Relaxed surfaces of Ta7Cu3O19 (C2)

Miller indices refer to the conventional cell with roughly a = 6.5 Å, b = 10.5 Å, c = 10.4 Å, beta = 102.7°. A slab's termination, or an adsorbate's site, needn't be the most stable one. Unless it was free, the lattice is the bulk crystal's, which may come from another functional.

A (100) slab (12 Cu, 76 O and 28 Ta atoms), relaxed in r2SCAN+U:
116
Lattice="10.3837 0 0 0 10.5087 0 0 0 27.7708" pbc="T T F"
O 3.456 0.064 7.581
O 3.324 7.206 7.598
O 1.33 5.44 8.159
Cu 0.815 7.293 8.191
O 3.227 3.483 8.322
O 7.189 10.475 8.356
O 7.476 6.949 8.458
Ta 3.381 8.93 8.55
O 1.221 9.116 8.531
O 1.266 1.29 8.615
Ta 3.238 1.664 8.8
Ta 3.154 5.584 8.757
O 5.123 5.452 8.917
O 5.238 8.74 8.858
O 7.207 3.521 9.149
O 5.153 1.625 9.177
Cu 10.22 5.228 9.192
Ta 7.103 8.694 9.312
Ta 0.163 0.007 9.424
Ta 6.994 1.454 9.537
Ta 6.897 5.388 9.535
O 9.097 9.071 9.518
O 9.07 1.338 9.571
O 2.974 7.277 9.971
O 3.18 10.258 10.036
Cu 10.048 7.719 10.447
O 8.843 5.339 10.45
Cu 9.964 2.648 10.606
O 2.831 4.976 10.626
O 2.804 2.056 10.686
O 6.765 7.373 10.753
O 6.884 10.227 10.769
O 0.752 0.094 11.208
O 6.418 5.051 11.396
O 6.848 1.971 11.487
O 0.637 6.591 11.642
O 0.565 3.793 11.747
Ta 2.775 0.211 11.938
Ta 2.636 6.901 11.896
Ta 2.614 3.572 12.005
O 2.657 8.785 12.01
Ta 9.655 5.231 12.212
Cu 9.719 0.153 12.431
O 4.565 0.401 12.378
O 4.477 3.435 12.392
O 4.48 6.735 12.378
Ta 6.484 0.214 12.696
Ta 6.342 3.536 12.704
Ta 6.339 6.896 12.666
O 8.41 3.82 12.824
O 6.406 8.79 12.837
O 8.343 6.589 12.877
O 2.196 1.931 13.023
O 2.455 5.144 13.093
O 8.266 0.141 13.601
Cu 9.391 2.563 13.816
O 6.321 2.02 13.876
O 6.224 5.054 13.896
O 1.97 7.275 13.895
O 2.067 10.308 13.875
Cu 9.283 7.817 13.954
O 0.025 5.395 14.17
O 6.094 7.186 14.748
O 5.835 10.398 14.678
O 10.332 1.335 14.894
O 1.884 3.535 14.934
O 10.264 9.074 14.947
Ta 1.951 1.642 15.105
Ta 1.807 5.469 15.075
Ta 1.949 8.79 15.067
Cu 8.955 5.408 15.34
O 3.811 1.48 15.393
O 3.726 5.655 15.393
O 3.814 8.689 15.379
Ta 9.019 10.485 15.559
O 5.633 3.531 15.761
Ta 5.516 5.465 15.833
Ta 5.677 8.827 15.766
Ta 5.655 1.647 15.874
O 7.725 9.048 16.024
O 7.654 1.337 16.128
O 1.442 7.225 16.284
O 1.873 10.306 16.375
O 7.539 5.348 16.563
O 1.525 2.118 17.018
O 1.406 4.973 17.001
O 5.486 7.31 17.085
O 5.46 10.231 17.145
Cu 8.711 7.902 17.165
O 9.831 0.084 17.321
Cu 8.626 2.464 17.324
O 5.11 5.003 17.735
O 5.317 2.022 17.8
Ta 1.393 0.134 18.236
O 9.604 6.592 18.199
Ta 1.296 6.708 18.234
O 9.577 3.817 18.253
Ta 8.127 5.261 18.347
Ta 1.188 3.439 18.459
O 3.137 6.88 18.593
O 1.084 8.775 18.622
Cu 8.454 10.482 18.579
O 3.168 0.197 18.854
O 3.053 3.486 18.913
Ta 5.137 0.329 19.014
Ta 5.053 6.919 18.971
Ta 4.91 3.675 19.221
O 7.07 3.862 19.24
O 7.024 6.545 19.155
O 0.815 1.694 19.313
O 1.101 5.221 19.415
O 5.064 8.738 19.449
O 6.961 0.186 19.611
Cu 7.475 2.039 19.58
O 4.967 1.952 20.173
O 4.835 5.318 20.19
